Crystal record: Ca2AsCl (P3m1)

The formula and the starting structure were drawn at random, so another structure may well be more stable.

How was it computed?
We optimised the atoms and lattice with plane-wave PBEsol in VASP, keeping the symmetry. We then ran G0W0@PBE (VASP) and r2SCAN (GPAW) on the result. For comparison we relaxed it with the machine-learned potential PET-MAD-S 1.6.

The G0W0@PBE gap is rough, as its k-mesh is coarse.

Where are the atoms?
The crystal is trigonal (P3m1). Its primitive cell in extended XYZ format, in Å:
4
Lattice="-2.1562 3.7347 0 -2.1562 -3.7347 0 0 0 7.2296" pbc="T T T"
Cl 0 0 0.127
Ca 0 0 4.618
Ca -2.156 1.245 1.723
As -2.156 -1.245 3.282

What is known of its stability?
At 0 K, PBEsol finds no imaginary vibration at the zone centre.

What does the calculation predict?
Property | Method and value
Band gap (eV) | PBEsol gives 1.68, G0W0@PBE gives 2.56, r2SCAN gives 2.11
Formation energy (eV/atom) | PBEsol gives −1.647, PET-MAD-S 1.6 gives −1.897
Volume per atom (Å³) | PBEsol gives 29.11, PET-MAD-S 1.6 gives 29.94
Mean static permittivity | PBEsol gives 9.9
Bulk modulus (GPa) | PBEsol gives 36, PET-MAD-S 1.6 gives 36
Harmonic-mean electron mass (m_e) | PBEsol gives 0.319
Mean electronic permittivity | PBEsol gives 5.18
Shear modulus (GPa) | PBEsol gives 10, PET-MAD-S 1.6 gives 10
Highest TO phonon at Γ (cm⁻¹) | PBEsol gives 250, PET-MAD-S 1.6 gives 244

In PBEsol the gap is nearly direct; the valence edge is mainly As p and Ca d.

Computing times, on virtual CPUs of a shared server
Method | k-points | One run
PBEsol (VASP) | 8×8×4 | not given
r2SCAN (GPAW) | 8×8×4 | 2.1 min on 2 CPUs
HSE06@PBE (GPAW) | 4×4×2 | 26 s on 2 CPUs
G0W0@PBE (VASP) | 4×4×2 | not given
PET-MAD-S 1.6 | n/a | under 1 s on 1 CPU
One run is the wall time to compute the 4-atom cell from scratch, at fixed geometry with those k-points, plus any analysis of its bands, orbitals and charges, which differs between methods.